Relaxed structures: amorphous SiO2/HfO2 with an oxide layer of 75% Ta and 25% W

Each slab has the added oxide between SiO2 below and HfO2 above. Learned potentials melted, quenched and relaxed it. DFT then relaxed only its middle, for up to 12 steps.

A slab (Hf24O117Si24Ta6W2), relaxed in r2SCAN:
173
Lattice="10.5 0 0 0 10.5 0 0 0 30" pbc="T T F"
O 7.008 1.477 5.237
O 7.602 4.289 5.27
O 7.91 9.407 5.322
O 3.692 1.853 5.437
O 3.615 4.779 5.538
O 8.846 6.849 5.495
O 2.352 7.379 5.613
O 5.194 10.15 5.641
O 0.074 8.82 5.846
O 2.514 9.981 5.939
Si 6.789 10.482 5.881
Si 7.038 2.917 6.007
Si 9.007 8.393 6.048
Si 7.943 5.652 6.142
Si 3.836 0.393 6.191
Si 3.943 3.288 6.192
Si 1.629 8.667 6.334
Si 2.973 6.073 6.36
O 5.534 3.272 6.548
O 6.534 6.389 6.455
O 1.665 5.462 7.111
O 8.116 2.613 7.173
O 2.869 3.189 7.421
O 4.109 6.675 7.366
O 8.678 5.124 7.506
O 6.96 10.434 7.502
O 8.649 8.45 7.647
O 0.127 3.354 7.725
O 3.984 0.674 7.797
Si 5.672 6.67 7.786
Si 1.584 4.051 7.889
Si 9.042 3.619 8.021
O 1.655 8.47 7.96
Si 7.398 9.168 8.422
O 6.181 8.06 8.482
O 5.913 5.393 8.754
Si 3.348 0.691 9.284
O 1.991 1.588 9.472
O 8.241 3.741 9.46
Si 1.655 8.726 9.51
O 1.671 4.129 9.553
O 2.861 9.748 9.807
O 7.993 9.688 9.807
Si 7.154 4.949 9.865
O 0.184 9.188 10.024
O 2.083 7.299 10.103
O 4.473 1.227 10.317
O 8.154 6.201 10.261
Si 1.687 2.81 10.515
Si 9.265 9.459 10.775
O 6.386 4.426 11.197
O 0.285 2.559 11.336
O 9.433 0.299 11.635
O 0.171 6.465 11.59
Si 9.046 6.637 11.57
Si 1.698 6.979 11.621
O 2.844 2.763 11.652
O 8.871 8.238 11.749
Si 4.063 1.681 11.83
O 4.969 8.638 11.908
O 2.657 5.816 12.16
Si 10.174 1.499 12.4
O 5.263 2.456 12.545
O 2.113 8.38 12.457
O 3.551 0.358 12.642
Si 5.911 3.928 12.665
O 8.524 5.761 12.788
W 3.827 9.015 13.083
O 6.587 0.127 13.251
O 4.832 4.934 13.303
O 0.809 0.868 13.399
O 9.031 1.987 13.464
Si 3.53 5.81 13.525
O 7.071 3.827 13.799
O 3.923 7.309 13.963
Ta 7.883 0.592 14.287
O 10.462 4.55 14.363
Ta 8.552 4.83 14.491
O 2.523 5.222 14.643
O 8.919 9.502 14.653
O 4.505 9.616 14.778
O 0.484 6.993 15.138
Si 1.034 5.485 15.154
Ta 0.79 0.623 15.286
O 8.375 6.541 15.255
O 2.516 0.64 15.689
Ta 9.431 8.038 15.868
O 7.263 1.142 15.957
O 0.403 9.466 16.14
O 0.105 2.025 16.231
O 8.614 4.05 16.244
Ta 4.01 10.016 16.559
O 3.776 4.175 16.741
O 1.106 4.941 16.743
O 2.723 8.573 16.714
O 4.502 1.278 17.075
O 8.091 8.355 17.095
O 5.632 9.509 17.41
Hf 10.059 3.56 17.467
Hf 6.34 1.248 17.732
O 10.448 7.572 17.738
W 2.733 4.71 17.954
Ta 1.381 8.936 18.009
O 0.511 0.021 18.389
O 6.398 3.088 18.409
O 3.126 6.419 18.387
Hf 6.96 8.66 18.67
O 3.064 9.988 18.702
O 1.432 3.523 18.767
O 7.663 0.051 18.902
O 9.294 2.42 18.932
O 9.562 4.997 18.883
O 3.781 3.992 19.423
O 5.458 7.424 19.467
Hf 10.124 6.711 19.695
O 5.432 0.923 19.807
O 8.235 7.372 19.759
O 1.365 8.034 19.784
Hf 10.426 1.057 19.965
Hf 5.669 3.339 20.167
Hf 3.596 0.377 20.427
Hf 3.287 7.175 20.392
O 1.843 1.512 20.49
Hf 8.716 3.9 20.535
O 6.916 4.949 20.519
O 1.911 5.555 20.627
Hf 2.34 3.577 20.825
Hf 7.395 0.322 20.933
O 9.384 10.172 20.891
O 7.259 2.389 20.994
O 6.682 9.02 20.999
Hf 6.532 6.932 21.059
O 3.88 9.069 21.21
O 4.096 2.412 21.303
O 9.983 2.532 21.34
O 9.589 5.606 21.312
O 4.606 5.942 21.328
O 2.973 0.487 22.907
O 8.222 0.47 22.906
O 2.973 3.981 22.9
O 8.223 3.971 22.901
O 2.972 7.489 22.904
O 8.223 7.473 22.904
O 0.252 0.48 23.102
O 5.502 0.478 23.099
O 0.252 3.978 23.102
O 5.502 3.978 23.096
O 0.25 7.483 23.104
O 5.502 7.481 23.098
Hf 4.387 2.229 23.385
Hf 9.638 2.227 23.388
Hf 4.39 5.73 23.382
Hf 9.64 5.727 23.387
Hf 4.385 9.23 23.389
Hf 9.636 9.23 23.391
Hf 1.722 0.483 24.494
Hf 6.971 0.473 24.491
Hf 1.727 3.98 24.488
Hf 6.975 3.973 24.486
Hf 1.724 7.483 24.49
Hf 6.973 7.473 24.489
O 0.577 2.232 24.918
O 3.02 2.236 24.862
O 5.826 2.226 24.913
O 8.267 2.222 24.859
O 0.582 5.732 24.913
O 3.023 5.733 24.854
O 5.829 5.727 24.91
O 8.272 5.717 24.859
O 0.575 9.235 24.919
O 3.018 9.234 24.864
O 5.825 9.226 24.917
O 8.267 9.218 24.865

A slab (Hf24O117Si24Ta6W2), relaxed in r2SCAN:
173
Lattice="10.5 0 0 0 10.5 0 0 0 30" pbc="T T F"
O 0.666 5.363 5.181
O 9.705 2.914 5.263
O 4.953 0.424 5.622
O 2.442 7.147 5.551
O 10.183 0.298 5.69
O 7.594 1.298 5.701
O 0.193 8.203 5.787
O 2.316 9.972 5.788
Si 9.18 1.547 6.04
Si 10.303 4.247 5.997
O 4.221 5.457 6.029
Si 0.956 6.766 6.004
O 5.508 2.968 6.157
O 4.506 8.368 6.249
Si 6.073 1.426 6.304
O 6.653 5.391 6.294
Si 0.749 9.684 6.253
Si 3.874 9.891 6.324
O 9.153 5.271 6.455
Si 3.725 6.947 6.487
Si 5.353 4.503 6.674
O 0.578 3.699 7.318
Si 7.882 5.614 7.3
O 9.308 1.839 7.638
O 0.909 6.389 7.604
O 6.154 0.969 7.869
O 0.769 9.697 7.886
O 3.804 10.355 7.888
O 7.91 7.113 7.95
O 3.369 6.848 8.083
O 5.13 4.514 8.295
Si 10.492 2.656 8.413
O 7.689 4.542 8.521
Si 4.909 0.551 8.838
O 1.204 1.643 8.791
Si 2.011 6.292 8.789
Si 0.941 0.101 9.245
O 2.139 4.801 9.444
Si 6.316 4.779 9.358
O 4.405 1.876 9.609
Si 7.657 7.192 9.646
O 9.617 2.835 9.78
O 6.274 6.332 9.84
O 5.43 9.99 9.917
O 10.025 0.158 10.038
O 1.453 7.217 9.989
O 7.596 8.696 10.209
O 7.629 0.863 10.426
O 2.034 10.171 10.374
Si 9.134 1.423 10.527
O 6.291 3.674 10.489
O 8.673 6.446 10.691
Si 4.987 2.784 10.823
Si 6.809 9.994 10.762
Si 2.358 4.313 10.989
O 3.852 3.833 11.221
O 1.342 3.123 11.405
Si 1.543 7.053 11.603
Si 2.477 9.836 11.906
O 9.484 1.873 12.042
O 2.153 5.598 11.955
O 5.495 1.94 12.055
O 9.791 4.562 12.069
O 2.564 8.21 12.065
Si 9.299 6.095 12.159
O 3.867 0.02 12.279
Si 10.469 3.133 12.278
O 0.072 7.124 12.293
O 6.42 10.016 12.347
Si 5.269 0.574 12.886
O 1.438 10.186 13.124
O 8.399 6.107 13.525
O 0.391 2.904 13.828
O 6.393 4.148 13.818
O 3.128 2.705 13.851
O 5.386 1.141 14.391
O 1.86 7.315 14.634
O 3.653 9.515 14.734
Ta 1.622 9.171 14.773
Hf 5.059 3.1 14.939
Ta 7.515 5.096 14.945
W 1.806 2.837 14.995
O 4.202 5.038 15.081
O 1.582 4.574 15.467
O 10.445 9.422 15.531
O 1.368 1.249 15.788
Ta 2.9 6.126 15.753
O 8.799 4.038 15.853
O 6.755 6.484 15.961
O 6.446 3.548 16.292
O 3.381 2.922 16.385
O 6 9.17 16.411
O 4.244 7.444 16.474
W 4.235 9.467 16.458
O 2.173 9.288 16.68
O 4.025 0.645 16.996
O 9.482 1.423 17.159
Ta 8.076 2.683 17.201
Hf 0.378 10.407 17.248
O 2.313 6.049 17.483
O 6.816 1.347 17.554
Ta 6.176 7.347 17.648
Ta 3.127 2.238 18.169
O 1.677 0.954 18.415
O 7.395 6.078 18.382
O 1.733 3.597 18.623
O 7.276 8.705 18.598
O 4.774 9.12 18.663
O 8.195 3.406 18.937
O 4.223 3.807 18.887
O 4.868 6.576 18.9
O 0.602 9.209 18.971
Hf 6.208 0.253 19.095
Hf 3.002 5.537 19.246
O 4.441 1.338 19.271
O 8.173 0.352 19.835
O 1.013 5.774 19.921
Hf 7.833 5.613 20.239
Hf 1.232 0.392 20.364
O 9.304 7.146 20.385
O 2.91 7.246 20.43
O 10.316 1.901 20.519
Hf 0.991 3.674 20.493
Hf 0.842 7.758 20.489
Hf 4.761 8.074 20.461
Hf 8.121 8.826 20.498
O 6.353 1.789 20.63
O 2.499 2.047 20.567
Hf 4.656 2.896 20.64
Hf 8.312 2.307 20.67
O 6.635 7.158 20.775
O 9.487 4.313 21.029
O 6.352 4.359 21.021
O 6.151 9.62 20.991
O 2.93 4.435 21.077
O 10.034 9.57 21.132
O 2.618 9.673 21.062
O 1.042 3.111 22.688
O 4.545 3.109 22.684
O 8.044 3.113 22.683
O 1.051 8.362 22.67
O 4.545 8.36 22.681
O 8.044 8.362 22.674
O 1.049 0.391 22.867
O 4.55 0.387 22.88
O 8.046 0.39 22.874
O 1.05 5.636 22.873
O 4.548 5.636 22.873
O 8.048 5.64 22.871
Hf 2.799 4.521 23.167
Hf 6.298 4.522 23.163
Hf 9.797 4.524 23.168
Hf 2.797 9.773 23.159
Hf 6.298 9.774 23.164
Hf 9.798 9.777 23.153
Hf 1.047 1.856 24.268
Hf 4.549 1.859 24.269
Hf 8.048 1.861 24.267
Hf 1.051 7.113 24.256
Hf 4.549 7.107 24.264
Hf 8.049 7.112 24.259
O 2.797 3.153 24.643
O 6.296 3.154 24.638
O 9.791 3.157 24.645
O 2.792 8.405 24.634
O 6.301 8.402 24.636
O 9.799 8.408 24.624
O 2.794 0.711 24.688
O 6.301 0.711 24.695
O 9.8 0.713 24.684
O 2.8 5.963 24.689
O 6.299 5.961 24.687
O 9.8 5.968 24.687

A slab (Hf24O117Si24Ta6W2), relaxed in r2SCAN:
173
Lattice="10.5 0 0 0 10.5 0 0 0 30" pbc="T T F"
O 9.567 7.525 5.083
O 6.724 8.22 5.062
O 1.742 6.793 5.539
O 4.538 7.1 5.583
Si 8.147 7.855 5.851
Si 5.357 8.448 6
Si 0.199 6.823 6.061
O 7.968 3.675 6.232
O 10.166 5.298 6.311
Si 3.17 6.574 6.311
O 4.016 9.436 6.342
O 6.979 1.038 6.524
O 5.403 3.307 6.512
O 3.407 5.007 6.563
O 8.493 9.266 6.633
O 7.877 6.436 6.696
Si 6.842 2.643 6.86
Si 8.683 5.002 6.917
Si 7.304 10.127 7.345
O 6.141 8.973 7.357
Si 4.506 4.257 7.478
O 0.11 7.643 7.463
O 3.148 7.397 7.716
Si 3.329 9.028 7.791
O 1.824 9.548 8.04
O 5.345 5.358 8.392
O 6.963 2.756 8.47
O 3.683 3.305 8.49
O 8.854 4.557 8.491
Si 0.592 8.653 8.627
O 7.638 0.006 8.871
O 9.391 1.949 9.117
O 4.172 9.455 9.106
O 10.077 9.801 9.111
Si 8.347 3.196 9.208
Si 9.018 0.428 9.518
O 0.859 7.717 9.924
Si 5.259 5.816 9.964
Si 3.886 3.305 10.177
O 4.968 7.359 10.176
O 4.043 4.9 10.552
Si 4.501 8.833 10.562
O 6.698 5.695 10.729
O 8.027 3.385 10.756
O 8.956 7.142 10.837
O 2.658 2.489 10.874
O 5.211 2.703 10.953
O 8.651 0.327 11.081
Si 10.453 7.613 11.256
O 3.156 8.673 11.473
O 5.57 9.686 11.451
O 0.493 1.13 11.561
O 10.384 3.833 11.554
Si 7.715 6.519 11.685
O 10.42 9.059 11.979
Si 9.888 0.059 12.055
Si 1.913 1.705 12.076
W 8.897 3.704 12.404
O 0.588 6.651 12.389
Si 5.628 2.69 12.555
O 2.599 0.379 12.707
O 8.451 5.424 12.697
O 7.107 7.52 12.742
Si 2.963 9.33 12.944
O 7.166 2.943 12.972
Si 5.631 10.149 13.047
O 5.282 1.216 13.116
O 1.713 2.676 13.363
O 4.704 3.802 13.353
O 9.328 0.371 13.501
O 4.382 9.31 13.728
O 2.599 5.843 13.781
Si 1.377 6.919 13.773
O 1.936 8.445 13.823
O 9.695 3.16 14.03
O 6.855 9.747 14.009
O 5.502 6.258 14.428
Si 0.65 2.653 14.572
Ta 4.118 5.131 14.615
Hf 6.882 7.813 14.723
O 0.434 6.706 15.081
Ta 9.072 0.119 15.342
O 0.372 1.149 15.252
O 8.833 8.775 15.488
O 7.63 1.17 15.804
O 7.982 6.504 15.816
O 1.194 3.358 15.903
O 4.037 3.63 15.958
O 3.633 6.24 16.282
O 5.652 8.227 16.387
Ta 9.668 6.89 16.488
O 9.238 2.811 16.933
O 5.557 1.416 17.029
O 9.768 0.26 17.224
Hf 0.589 1.973 17.269
Ta 7.545 2.336 17.38
W 4.296 2.594 17.381
O 6.321 3.804 17.393
Ta 4.252 7.601 17.364
O 2.881 8.915 17.447
O 2.751 1.642 17.485
O 9.773 5.374 17.545
O 10.145 8.153 17.837
O 4.902 6.351 18.834
O 7.593 1.077 18.909
O 0.444 3.126 18.921
O 4.361 3.539 18.947
Hf 9.731 9.739 19.025
O 1.016 0.494 19.092
O 8.091 3.533 19.129
O 4.699 8.829 19.14
Hf 2.907 10.098 19.127
O 7.875 8.967 19.211
O 4.532 0.876 19.314
Hf 6.304 4.754 19.347
O 8.003 5.999 19.325
O 0.939 5.717 19.374
Ta 9.816 4.781 19.457
Hf 6.229 10.043 19.686
O 2.496 8.491 20.27
O 9.968 8.407 20.578
Hf 0.937 2.053 20.68
Hf 8.024 2.177 20.74
O 6.153 3.279 20.748
Hf 1.117 7.099 20.743
Hf 4.523 7.302 20.687
Hf 8.054 7.454 20.706
Hf 4.248 2.293 20.787
O 9.581 0.732 20.939
O 2.54 3.205 20.864
O 9.75 3.359 21.013
O 2.725 0.684 21.123
O 6.112 5.959 21.112
O 6.251 8.512 21.066
O 6.385 0.748 21.237
O 9.686 5.952 21.164
O 2.885 6.144 21.239
O 0.981 1.88 22.826
O 4.492 1.881 22.823
O 7.986 1.887 22.823
O 0.989 7.129 22.818
O 4.484 7.132 22.821
O 7.985 7.134 22.818
O 0.987 4.6 23.014
O 4.485 4.602 23.011
O 7.986 4.607 23.018
O 0.984 9.852 23.015
O 4.485 9.854 23.02
O 7.984 9.857 23.014
Hf 2.735 0.466 23.306
Hf 6.235 0.472 23.308
Hf 9.735 0.472 23.307
Hf 2.736 5.718 23.301
Hf 6.235 5.721 23.301
Hf 9.737 5.718 23.301
Hf 0.985 3.133 24.409
Hf 4.486 3.135 24.405
Hf 7.985 3.134 24.41
Hf 0.984 8.38 24.404
Hf 4.484 8.381 24.407
Hf 7.984 8.384 24.403
O 2.737 1.837 24.776
O 6.239 1.839 24.783
O 9.732 1.838 24.784
O 2.736 4.279 24.831
O 6.233 4.282 24.83
O 9.736 4.282 24.832
O 2.735 7.085 24.776
O 6.234 7.088 24.775
O 9.737 7.088 24.772
O 2.732 9.528 24.834
O 6.235 9.53 24.833
O 9.733 9.529 24.831

A slab (Hf24O117Si24Ta6W2), relaxed in r2SCAN:
173
Lattice="10.5 0 0 0 10.5 0 0 0 30" pbc="T T F"
O 8.241 4.316 5.156
O 5.349 4.508 5.288
O 0.232 5.026 5.275
O 10.277 2.437 5.677
O 2.716 5.594 5.689
O 0.695 7.567 5.745
Si 9.689 3.949 5.861
O 0.072 10.287 5.924
Si 6.854 4.629 5.97
O 8.18 1.117 6.117
Si 1.188 6.043 6.092
O 2.595 9.152 6.104
Si 3.985 4.705 6.214
O 5.634 1.477 6.337
Si 0.996 9.025 6.412
Si 9.772 1.103 6.475
O 3.477 3.138 6.452
O 6.851 6.189 6.48
O 5.046 8.304 6.917
Si 7.044 1.832 7.032
Si 4.295 1.884 7.149
O 6.988 3.467 7.122
Si 3.743 9.258 7.253
Si 5.669 6.847 7.419
O 3.729 0.395 7.467
O 9.613 4.097 7.488
O 4.532 5.652 7.464
O 0.929 5.877 7.703
O 0.747 9.041 8.023
O 9.845 1.242 8.127
O 7.288 1.22 8.528
O 4.702 2.615 8.534
Si 10.188 5.199 8.527
O 3.22 8.6 8.646
O 8.946 6.193 8.811
O 6.398 7.083 8.845
Si 8.68 1.482 9.305
Si 1.732 8.694 9.269
Si 7.737 6.767 9.688
O 0.431 4.56 9.84
O 8.412 2.965 10.003
Si 4.441 3.003 10.067
O 1.084 7.446 10.136
O 3.063 3.864 10.223
O 8.096 8.223 10.26
O 8.869 0.319 10.408
O 5.794 3.787 10.449
O 1.741 9.643 10.635
O 7.569 5.563 10.747
Si 7.357 3.952 10.822
Si 1.601 4.166 10.907
O 4.372 1.678 11.008
Si 8.633 9.414 11.177
Si 0.973 8.432 11.48
O 1.113 2.805 11.666
O 10.002 8.922 11.851
O 1.842 5.306 12.043
O 7.525 3.66 12.386
O 7.58 9.605 12.395
Si 4.363 1.345 12.584
O 1.578 7.75 12.792
O 4.809 10.305 12.833
O 2.939 1.685 13.217
Si 1.449 2.304 13.18
O 5.425 2.34 13.36
Si 1.643 6.22 13.373
O 7.989 1.433 13.52
O 0.459 1.176 13.773
Si 7.87 10.346 13.786
O 5.511 7.885 13.982
W 7.01 3.002 14.079
O 1.316 3.579 14.155
O 0.285 5.815 14.219
Si 5.044 9.438 14.196
O 2.818 6.273 14.491
O 8.853 3.746 14.559
O 6.231 4.737 14.601
O 9.183 9.857 14.552
O 6.527 10.115 14.797
O 7.999 7.045 15.025
Ta 6.236 6.523 15.19
O 3.805 9.756 15.155
W 10.389 4.28 15.321
Ta 10.25 0.703 15.501
O 6.829 2.16 15.636
O 0.104 2.574 16.145
O 4.78 7.095 16.32
Hf 2.936 6.464 16.44
O 1.033 10.306 16.413
O 1.61 4.771 16.53
O 10.443 7.988 16.542
O 2.963 1.744 16.596
O 9.538 5.322 16.562
O 8.691 0.763 16.667
Ta 8.835 7.188 16.839
Ta 6.828 0.343 16.867
O 7.681 8.763 17.15
O 5.306 9.489 17.123
Hf 3.266 10.219 17.054
O 6.855 6.318 17.216
O 3.964 4.82 17.342
Ta 2.64 3.341 17.41
O 2.468 8.24 17.363
O 5.47 1.507 17.497
Hf 5.991 7.955 18.202
Hf 0.586 8.789 18.342
O 9.437 7.196 18.745
O 1.697 0.014 18.752
O 7.005 0.22 18.809
O 1.423 2.997 18.774
O 9.231 2.836 18.985
O 3.906 3.058 19.041
O 4.436 6.811 19.074
O 9.687 10.145 19.094
O 4.16 10.449 19.057
Hf 5.217 4.857 19.166
O 6.401 3.182 19.345
Hf 0.109 1.462 19.406
Ta 5.492 1.439 19.509
O 6.93 5.563 19.896
O 7.034 8.337 19.92
O 1.654 8.248 20.013
O 1.86 5.147 20.384
Hf 8.129 3.232 20.496
Hf 8.433 6.735 20.503
Hf 8.141 10.083 20.503
Hf 2.816 10.215 20.543
Hf 2.589 3.322 20.634
Hf 2.978 6.823 20.575
O 6.815 1.296 20.905
O 1.559 1.51 20.855
O 9.359 1.429 21.043
O 4.149 1.467 21.028
O 4.296 4.873 20.964
O 9.24 4.922 21.048
O 9.309 8.505 21.135
O 3.976 8.574 21.119
O 2.949 3.231 22.691
O 8.199 3.224 22.692
O 2.948 6.726 22.691
O 8.198 6.728 22.691
O 2.947 10.224 22.69
O 8.197 10.227 22.692
O 0.229 3.225 22.887
O 5.477 3.226 22.889
O 0.227 6.721 22.888
O 5.477 6.727 22.886
O 0.224 10.224 22.888
O 5.478 10.226 22.888
Hf 4.365 1.475 23.172
Hf 9.613 1.476 23.174
Hf 4.363 4.976 23.174
Hf 9.613 4.973 23.174
Hf 4.363 8.477 23.173
Hf 9.612 8.473 23.173
Hf 1.701 3.225 24.277
Hf 6.951 3.225 24.278
Hf 1.7 6.722 24.277
Hf 6.949 6.726 24.276
Hf 1.699 10.223 24.275
Hf 6.951 10.226 24.279
O 2.997 1.477 24.643
O 8.248 1.478 24.649
O 2.997 4.978 24.65
O 8.245 4.976 24.646
O 2.998 8.475 24.648
O 8.248 8.476 24.65
O 0.556 1.475 24.7
O 5.805 1.475 24.703
O 0.554 4.973 24.704
O 5.804 4.977 24.701
O 0.556 8.473 24.698
O 5.806 8.478 24.7

A slab (Hf24O117Si24Ta6W2), relaxed in r2SCAN:
173
Lattice="10.5 0 0 0 10.5 0 0 0 30" pbc="T T F"
O 6.974 1.133 5.163
O 4.211 0.313 5.344
O 1.548 0.157 5.388
O 9.504 0.503 5.353
O 8.792 3.213 5.353
Si 8.408 1.641 5.752
O 10.424 8.464 5.881
Si 5.689 0.572 6.014
O 9.564 5.928 6.001
Si 0.152 10.073 6.047
Si 2.854 0.858 6.06
O 3.076 2.492 6.135
Si 8.686 4.574 6.298
O 7.142 5.053 6.28
O 6.045 9.573 6.508
Si 9.586 7.378 6.778
O 4.683 4.481 6.897
O 8.088 7.968 6.878
O 5.433 1.809 7.051
Si 4.251 2.934 7.196
Si 5.97 5.375 7.344
O 8.391 1.663 7.387
O 5.741 6.997 7.423
Si 6.633 8.383 7.421
O 2.651 0.529 7.67
O 0.504 2.255 7.725
O 0.215 10.229 7.682
O 9.149 4.119 7.792
Si 9.465 2.589 8.189
Si 1.196 0.878 8.304
O 10.138 7.206 8.312
O 3.826 2.789 8.736
O 6.43 4.784 8.78
O 6.766 9.087 8.863
O 9.271 2.132 9.699
O 1.223 1.151 9.868
Si 0.003 7.205 9.901
O 5.159 0.194 10.176
Si 3.576 3.266 10.261
O 1.521 7.669 10.308
Si 6.34 9.589 10.32
O 2.26 4.206 10.405
Si 6.323 4.517 10.37
O 10.464 5.621 10.401
O 9.527 8.314 10.631
Si 10.438 1.685 10.716
O 4.777 4.238 10.704
O 2.7 9.903 10.922
O 7.662 10.193 11
O 7.258 3.318 11.054
Si 3.948 0.394 11.249
O 3.538 1.958 11.241
Si 0.891 4.512 11.199
O 5.813 8.413 11.323
O 0.271 3.039 11.493
O 6.9 5.584 11.514
Si 9.057 9.619 11.537
O 10.035 0.409 11.566
Si 2.162 8.505 11.551
O 3.457 7.813 12.268
Si 7.494 4.285 12.375
Si 4.827 8.64 12.595
O 1.03 5.071 12.72
O 1.061 8.694 12.715
O 4.506 10.256 12.659
O 8.934 4.428 13.069
O 9.015 9.227 13.104
O 9.726 6.856 13.303
O 6.449 3.81 13.543
Si 10.175 5.355 13.57
Si 10.263 8.341 13.629
O 5.444 8.185 14.022
O 1.148 2.489 14.762
O 3.789 3.584 15.027
O 0.016 5.237 15.144
O 7.324 0.719 15.199
Ta 5.672 4.207 15.198
O 5.06 5.972 15.201
O 0.122 8.494 15.171
O 3.347 0.979 15.526
W 2.422 2.675 15.855
O 7.363 4.834 15.941
W 5.417 7.733 15.862
O 4.05 8.786 16.237
O 6.835 8.684 16.289
Ta 7.366 0.17 16.829
O 5.821 3.144 16.799
O 1.777 4.067 16.934
Ta 0.28 5.34 16.992
Hf 0.074 8.589 17.116
Ta 3.407 10.491 17.122
O 9.032 9.794 17.28
O 9.447 4.058 17.431
O 1.534 6.777 17.436
O 9.426 6.815 17.393
O 1.842 9.532 17.355
O 5.403 0.446 17.519
O 2.244 1.635 17.531
O 8.253 1.843 17.531
Ta 7.584 3.764 17.517
O 5.416 6.864 17.56
O 7.416 5.192 18.875
O 3.553 0.201 19.169
O 0.239 5.468 19.193
O 7.226 0.21 19.298
O 0.188 0.286 19.297
O 6.968 2.801 19.303
O 3.705 5.567 19.265
O 3.738 8.036 19.288
O 0.142 8.066 19.299
O 0.179 2.744 19.406
O 3.738 2.699 19.422
O 7.095 7.772 19.419
Hf 5.391 1.377 19.52
Hf 1.955 6.708 19.493
Hf 8.927 6.704 19.454
Ta 5.264 6.823 19.477
Hf 8.995 1.398 19.551
Hf 1.861 1.542 19.616
Hf 0.191 4.144 20.817
Hf 3.717 4.124 20.796
Hf 7.192 4.104 20.831
O 5.56 5.353 20.806
Hf 7.197 9.32 20.804
Hf 0.171 9.408 20.83
Hf 3.614 9.384 20.841
O 1.938 5.262 20.985
O 8.913 5.279 20.959
O 5.371 10.494 20.986
O 1.934 0.048 21.092
O 8.921 10.489 21.078
O 8.852 2.708 21.209
O 1.935 7.986 21.201
O 5.347 7.962 21.215
O 8.929 7.974 21.208
O 1.941 2.778 21.279
O 5.459 2.769 21.298
O 0.171 3.882 22.93
O 3.663 3.882 22.927
O 7.175 3.88 22.93
O 0.17 9.131 22.923
O 3.667 9.13 22.922
O 7.175 9.13 22.924
O 0.168 1.354 23.125
O 3.665 1.353 23.122
O 7.171 1.352 23.119
O 0.166 6.601 23.123
O 3.669 6.602 23.123
O 7.167 6.601 23.119
Hf 1.917 2.469 23.414
Hf 5.418 2.467 23.406
Hf 8.919 2.471 23.412
Hf 1.917 7.716 23.404
Hf 5.419 7.717 23.407
Hf 8.918 7.718 23.405
Hf 0.167 5.131 24.516
Hf 3.666 5.13 24.514
Hf 7.168 5.133 24.513
Hf 0.167 10.378 24.51
Hf 3.667 10.378 24.509
Hf 7.17 10.382 24.509
O 1.917 1.024 24.94
O 5.418 1.026 24.932
O 8.917 1.028 24.939
O 1.919 3.835 24.89
O 5.415 3.835 24.878
O 8.923 3.836 24.889
O 1.916 6.278 24.937
O 5.419 6.278 24.94
O 8.914 6.279 24.937
O 1.92 9.081 24.879
O 5.419 9.085 24.878
O 8.921 9.085 24.88
